Relaxed surfaces of HfMoN2 (P-6m2)

Miller indices refer to the conventional cell with roughly a = 3.0 Å, c = 5.7 Å. A slab's termination, or an adsorbate's site, needn't be the most stable one. Unless it was free, the lattice is the bulk crystal's, which may come from another functional.

A (10-10) slab (6 Hf, 6 Mo and 12 N atoms), relaxed in r2SCAN with the first 8 atoms held:
24
Lattice="2.9463 0 0 0 5.8128 0 0 0 28.6085" pbc="T T F"
Hf 0 0 12.603
Mo 0 2.906 12.603
N 1.473 1.574 13.454
N 1.473 4.239 13.454
Hf 1.473 0 15.155
Mo 1.473 2.906 15.155
N 0 1.574 16.005
N 0 4.239 16.005
Hf 0 0 7.421
Mo 0 2.906 7.68
N 1.473 1.54 8.368
N 1.473 4.273 8.368
Hf 1.473 0 10.006
Mo 1.473 2.906 10.083
N 0 1.559 10.919
N 0 4.253 10.919
Mo 0 2.906 17.685
Hf 0 0 17.75
N 1.473 1.558 18.536
N 1.473 4.255 18.536
Mo 1.473 2.906 20.205
Hf 1.473 0 20.497
N 0 1.563 20.892
N 0 4.249 20.892

A (10-11) slab (7 Hf, 7 Mo and 14 N atoms), relaxed in r2SCAN with the first 12 atoms held:
28
Lattice="2.9463 0 0 1.4732 6.3482 0 0 0 30.3328" pbc="T T F"
Mo 2.946 0.61 12.173
N 2.946 5.396 12.416
Hf 2.946 3.271 13.341
N 1.473 1.488 13.487
Mo 2.946 5.933 14.509
N 1.473 4.371 14.752
Hf 1.473 2.246 15.677
N 2.946 0.463 15.824
Mo 1.473 4.907 16.846
N 2.946 3.345 17.089
Hf 2.946 1.22 18.014
N 2.946 5.785 18.16
N 1.473 4.464 7.809
N 1.473 1.556 7.946
Mo 2.946 2.995 8.161
Hf 2.946 5.813 8.345
N 2.946 0.072 10.037
Mo 1.473 1.677 10.017
Hf 1.473 4.33 10.831
N 2.946 2.589 11.25
Mo 2.946 3.877 19.185
N 1.473 2.303 19.418
Hf 1.473 0.193 20.373
N 1.473 4.778 20.479
Mo 1.473 2.845 21.529
N 2.946 1.201 21.733
N 2.946 3.821 22.613
Hf 1.473 5.471 22.695

A (20-21) slab (9 Hf, 9 Mo and 18 N atoms), relaxed in r2SCAN with the first 14 atoms held:
36
Lattice="2.9463 0 0 1.4732 11.9024 0 0 0 26.1373" pbc="T T F"
N 2.946 0.808 11.16
Hf 1.473 5.131 11.238
N 2.946 3.411 11.732
Mo 1.473 7.97 11.861
N 2.946 6.486 12.407
Hf 1.473 10.808 12.485
N 2.946 9.089 12.978
Mo 2.946 1.745 13.108
N 1.473 0.261 13.653
Hf 2.946 4.584 13.731
N 1.473 2.864 14.224
Mo 2.946 7.423 14.354
N 1.473 5.939 14.899
Hf 2.946 10.261 14.977
Hf 1.473 11.635 7.579
N 2.946 10.315 8.074
Mo 2.946 2.78 8.267
N 1.473 1.303 8.664
Hf 2.946 5.674 8.704
N 1.473 3.969 9.261
Mo 2.946 8.524 9.418
N 1.473 7.036 9.864
Hf 2.946 11.381 10.015
N 1.473 9.642 10.527
Mo 1.473 2.284 10.632
Mo 1.473 1.214 15.545
N 1.473 8.565 15.462
N 1.473 11.597 16.079
Hf 1.473 4.031 16.427
N 2.946 2.299 16.676
Mo 1.473 6.885 16.807
N 2.946 5.427 17.194
Hf 1.473 9.638 17.668
N 2.946 8.044 17.768
Mo 2.946 0.598 17.885
N 2.946 11.132 18.354

A (21-30) slab (11 Hf, 11 Mo and 22 N atoms), relaxed in r2SCAN with the first 16 atoms held:
44
Lattice="5.8128 0 0 0 7.7952 0 0 0 24.9656" pbc="T T F"
N 1.574 6.682 10.715
N 4.239 6.682 10.715
Hf 0 3.341 11.358
Mo 2.906 3.341 11.358
N 1.574 1.67 11.679
N 4.239 1.67 11.679
Hf 0 6.125 12.322
Mo 2.906 6.125 12.322
N 1.574 4.454 12.644
N 4.239 4.454 12.644
Hf 0 1.114 13.286
Mo 2.906 1.114 13.286
N 1.574 7.238 13.608
N 4.239 7.238 13.608
Hf 0 3.898 14.251
Mo 2.906 3.898 14.251
Hf 0 7.697 7.458
Mo 2.906 7.793 7.729
N 1.527 6.305 7.93
N 4.285 6.305 7.93
Hf 0 2.747 8.409
Mo 2.906 2.699 8.627
N 1.51 1.123 8.821
N 4.303 1.123 8.821
Hf 0 5.568 9.291
Mo 2.906 5.561 9.417
N 1.548 3.897 9.726
N 4.265 3.897 9.726
Hf 0 0.541 10.372
Mo 2.906 0.56 10.426
N 1.551 2.219 14.543
N 4.262 2.219 14.543
Mo 2.906 6.693 15.206
Hf 0 6.721 15.352
N 1.539 5.014 15.536
N 4.274 5.014 15.536
Mo 2.906 1.602 16.113
N 1.571 0.068 16.327
N 4.242 0.068 16.327
Hf 0 1.604 16.336
Mo 2.906 4.287 16.97
Hf 0 4.297 17.207
N 1.535 2.858 17.261
N 4.278 2.858 17.261

A (10-10) slab (24 Hf, 24 Mo and 48 N atoms), relaxed in r2SCAN with the first 32 atoms held:
96
Lattice="2.9463 0 0 0 23.2514 0 0 0 28.6085" pbc="T T F"
Hf 0 0 12.603
Mo 0 2.906 12.603
Hf 0 5.813 12.603
Mo 0 8.719 12.603
Hf 0 11.626 12.603
Mo 0 14.532 12.603
Hf 0 17.439 12.603
Mo 0 20.345 12.603
N 1.473 1.574 13.454
N 1.473 4.239 13.454
N 1.473 7.387 13.454
N 1.473 10.052 13.454
N 1.473 13.2 13.454
N 1.473 15.864 13.454
N 1.473 19.013 13.454
N 1.473 21.677 13.454
Hf 1.473 0 15.155
Mo 1.473 2.906 15.155
Hf 1.473 5.813 15.155
Mo 1.473 8.719 15.155
Hf 1.473 11.626 15.155
Mo 1.473 14.532 15.155
Hf 1.473 17.439 15.155
Mo 1.473 20.345 15.155
N 0 1.574 16.005
N 0 4.239 16.005
N 0 7.387 16.005
N 0 10.052 16.005
N 0 13.2 16.005
N 0 15.864 16.005
N 0 19.013 16.005
N 0 21.677 16.005
Hf 0 5.202 7.308
Hf 0 11.015 7.308
Hf 0 16.828 7.308
Hf 0 22.641 7.308
N 1.473 0.877 7.365
N 1.473 6.689 7.365
N 1.473 12.502 7.365
N 1.473 18.315 7.365
Mo 0 2.292 7.928
Mo 0 8.104 7.928
Mo 0 13.917 7.928
Mo 0 19.73 7.928
N 1.473 3.926 8.396
N 1.473 9.738 8.396
N 1.473 15.551 8.396
N 1.473 21.364 8.396
Hf 1.473 5.798 9.895
Hf 1.473 11.611 9.895
Hf 1.473 17.424 9.895
Hf 1.473 23.236 9.895
Mo 1.473 2.88 10.183
Mo 1.473 8.693 10.183
Mo 1.473 14.506 10.183
Mo 1.473 20.319 10.183
N 0 1.526 10.936
N 0 4.319 10.911
N 0 7.339 10.936
N 0 10.132 10.911
N 0 13.151 10.936
N 0 15.945 10.911
N 0 18.964 10.936
N 0 21.758 10.911
Mo 0 2.906 17.684
Mo 0 8.719 17.684
Mo 0 14.532 17.684
Mo 0 20.345 17.684
Hf 0 0 17.751
Hf 0 5.813 17.751
Hf 0 11.626 17.751
Hf 0 17.439 17.751
N 1.473 1.559 18.537
N 1.473 4.254 18.537
N 1.473 7.372 18.537
N 1.473 10.067 18.537
N 1.473 13.184 18.537
N 1.473 15.88 18.537
N 1.473 18.997 18.537
N 1.473 21.692 18.537
Mo 1.473 2.906 20.205
Mo 1.473 8.719 20.205
Mo 1.473 14.532 20.205
Mo 1.473 20.345 20.205
Hf 1.473 0 20.499
Hf 1.473 5.813 20.499
Hf 1.473 11.626 20.499
Hf 1.473 17.439 20.499
N 0 1.564 20.894
N 0 4.249 20.893
N 0 7.376 20.894
N 0 10.062 20.893
N 0 13.189 20.894
N 0 15.875 20.893
N 0 19.002 20.894
N 0 21.688 20.893
